Relaxed surfaces of CSiN3Al3 (P3m1)

Miller indices refer to the conventional cell with roughly a = 3.1 Å, c = 10.0 Å. A slab's termination, or an adsorbate's site, needn't be the most stable one. Unless it was free, the lattice is the bulk crystal's, which may come from another functional.

A (10-10) slab (12 Al, 4 C, 12 N and 4 Si atoms), relaxed in r2SCAN with the first 16 atoms held:
32
Lattice="3.0977 0 0 0 10.011 0 0 0 22.8623" pbc="T T F"
C 0 0.033 9.643
Al 0 3 9.643
N 0 4.881 9.643
Al 0 8.017 9.643
Si 1.549 0.568 10.537
N 1.549 2.397 10.537
Al 1.549 5.506 10.537
N 1.549 7.386 10.537
C 1.549 0.033 12.325
Al 1.549 3 12.325
N 1.549 4.881 12.325
Al 1.549 8.017 12.325
Si 0 0.568 13.22
N 0 2.397 13.22
Al 0 5.506 13.22
N 0 7.386 13.22
C 1.549 0.038 6.99
N 1.549 4.788 7.01
Al 1.549 3.022 7.114
Al 1.549 8.172 7.155
Al 0 5.441 7.729
Si 0 0.537 7.777
N 0 7.36 7.807
N 0 2.351 7.863
Al 0 2.981 15.065
N 0 4.842 15.071
Al 0 7.957 15.083
C 0 9.978 15.064
Si 1.549 0.702 15.608
Al 1.549 5.63 15.679
N 1.549 2.345 15.839
N 1.549 7.361 15.858

A (11-20) slab (21 Al, 7 C, 21 N and 7 Si atoms), relaxed in r2SCAN:
56
Lattice="5.3654 0 0 0 10.011 0 0 0 23.2131" pbc="T T F"
C 1.773 0.033 6.946
N 3.584 2.328 7.004
N 1.792 4.791 6.967
N 3.547 7.346 6.987
Al 1.907 3.02 7.073
Al 3.391 5.589 7.143
Al 1.95 8.155 7.139
Si 3.384 0.674 7.239
Al 0.885 5.486 8.436
Si 0.901 0.565 8.471
N 0.896 2.382 8.509
Al 4.494 3.002 8.471
N 4.468 4.875 8.49
N 0.903 7.377 8.48
Al 4.485 7.988 8.455
C 4.495 10.009 8.515
N 1.78 4.887 10.047
C 1.787 0.031 10.057
Si 3.576 0.565 10.076
N 3.594 2.394 10.054
Al 1.8 3.005 10.06
Al 3.574 5.505 10.066
N 3.593 7.383 10.056
Al 1.799 8.006 10.063
C 4.484 0.027 11.607
Si 0.906 0.567 11.607
N 0.906 2.396 11.607
Al 4.482 2.994 11.607
N 4.472 4.874 11.607
Al 0.896 5.501 11.607
N 0.901 7.381 11.607
Al 4.478 8.009 11.607
Si 3.576 0.565 13.137
Al 3.574 5.505 13.147
Al 1.799 8.006 13.15
C 1.787 0.031 13.157
N 3.594 2.394 13.159
Al 1.8 3.005 13.153
N 1.78 4.887 13.166
N 3.593 7.383 13.157
Si 0.901 0.565 14.742
N 0.896 2.382 14.704
Al 4.494 3.002 14.742
N 4.468 4.875 14.723
N 0.903 7.377 14.733
C 4.495 10.009 14.699
Al 0.885 5.486 14.777
Al 4.485 7.988 14.758
Si 3.384 0.674 15.974
Al 1.907 3.02 16.14
Al 3.391 5.589 16.07
Al 1.95 8.155 16.074
N 3.584 2.328 16.209
N 1.792 4.791 16.246
N 3.547 7.346 16.226
C 1.773 0.033 16.267

A (0001) slab (6 Al, 2 C, 6 N and 2 Si atoms), relaxed in r2SCAN with the first 8 atoms held:
16
Lattice="3.0977 0 0 -1.5488 2.6827 0 0 0 31.9144" pbc="T T F"
N 0 1.788 11.808
Al 1.549 0.894 12.433
N 1.549 0.894 14.313
Al 0 1.788 14.943
C 0 1.788 16.971
Si 1.549 0.894 17.506
N 1.549 0.894 19.335
Al 0 1.788 19.938
C 0 1.788 7.118
Si 1.549 0.894 7.479
N 1.549 0.894 9.342
Al 0 1.788 9.914
N 0 1.788 21.834
Al 1.549 0.894 22.435
N 1.549 0.894 24.343
Al 0 1.788 24.984

A (11-21) slab (42 Al, 14 C, 42 N and 14 Si atoms), relaxed in r2SCAN with the first 44 atoms held:
112
Lattice="10.4793 0 0 -2.7471 10.3732 0 0 0 24.5527" pbc="T T F"
N 0.458 4.747 10.301
N -0.915 9.933 10.301
Al 1.95 1.442 10.393
Al 0.577 6.628 10.393
N 3.747 1.917 10.681
N 2.374 7.104 10.681
Al 4.802 0.347 10.776
Al 3.429 5.533 10.776
N 6.598 0.822 11.064
N 5.225 6.009 11.064
Al 6.743 2.711 11.16
Al 5.369 7.897 11.16
C 8.68 3.224 11.47
C 7.306 8.41 11.47
Si 9.649 1.63 11.552
Si 8.275 6.817 11.552
N 0.916 2.093 11.832
N -0.457 7.279 11.832
Al 1.034 3.974 11.924
Al -0.339 9.161 11.924
N 2.832 4.45 12.211
N 1.458 9.637 12.211
Al 3.887 2.879 12.307
Al 2.513 8.066 12.307
N 5.683 3.355 12.594
N 4.309 8.542 12.594
Al 7.201 0.057 12.691
Al 5.827 5.243 12.691
C 9.138 0.57 13.001
C 7.764 5.756 13.001
Si 8.733 4.163 13.083
Si 7.359 9.349 13.083
N 0.001 4.625 13.362
N -1.373 9.812 13.362
Al 1.492 1.32 13.454
Al 0.119 6.507 13.454
N 3.289 1.796 13.742
N 1.916 6.983 13.742
Al 4.345 0.225 13.838
Al 2.971 5.412 13.838
N 6.141 0.701 14.125
N 4.767 5.888 14.125
Al 6.285 2.589 14.221
Al 4.911 7.776 14.221
Si -0.972 4.747 7.145
Si -2.348 9.928 7.132
N 0.754 4.957 7.271
N -0.619 10.142 7.27
Al 2.542 1.485 7.511
Al 1.169 6.674 7.51
N 4.209 2.047 7.622
N 2.836 7.234 7.622
Al 5.303 0.654 7.921
Al 3.929 5.841 7.921
N 7.044 0.946 8.039
N 5.671 6.133 8.037
Al 7.299 2.69 8.31
Al 5.926 7.878 8.307
C 9.136 3.322 8.364
C 7.763 8.508 8.371
Si -0.334 1.686 8.469
Si -1.71 6.88 8.48
N 1.374 2.254 8.737
N 0 7.441 8.736
Al 1.456 4.128 8.788
Al 0.083 9.316 8.786
N 3.27 4.576 9.109
N 1.896 9.762 9.109
Al 4.336 3.018 9.203
Al 2.963 8.205 9.204
N 6.14 3.481 9.513
N 4.769 8.668 9.512
Al 7.67 0.17 9.608
Al 6.295 5.356 9.606
C 9.601 0.679 9.945
C 8.225 5.863 9.948
Si 9.209 4.27 10.042
Si 7.837 9.463 10.039
C 8.189 3.155 14.421
Si 7.849 6.715 14.541
C 6.821 8.232 14.519
Si 9.146 1.595 14.594
N -0.928 7.171 14.817
N 0.408 1.968 14.89
Al -0.852 9.023 15.025
Al 0.596 3.876 15.066
N 0.942 9.5 15.25
N 2.409 4.346 15.314
Al 1.986 7.942 15.439
Al 3.393 2.748 15.461
N 3.837 8.442 15.648
N 5.237 3.215 15.742
Al 5.37 5.117 15.812
Al 3.891 10.29 15.871
Si 8.443 3.922 16.119
C 8.196 1.137 16.214
C 7.365 5.544 16.158
Al 1.033 1.019 16.372
N -0.454 4.486 16.396
Si 7.216 8.445 16.396
N -1.976 9.614 16.441
Al -0.405 6.315 16.542
Al 3.804 0.226 16.744
N 2.668 1.61 16.739
Al 2.599 5.584 16.739
C 8.013 6.667 16.722
N 1.336 6.851 16.769
C 7.905 2.289 16.927
Al 4.814 7.652 17.018
Al 5.984 2.168 17.137
N 4.335 5.917 17.128
N 5.475 0.463 17.208
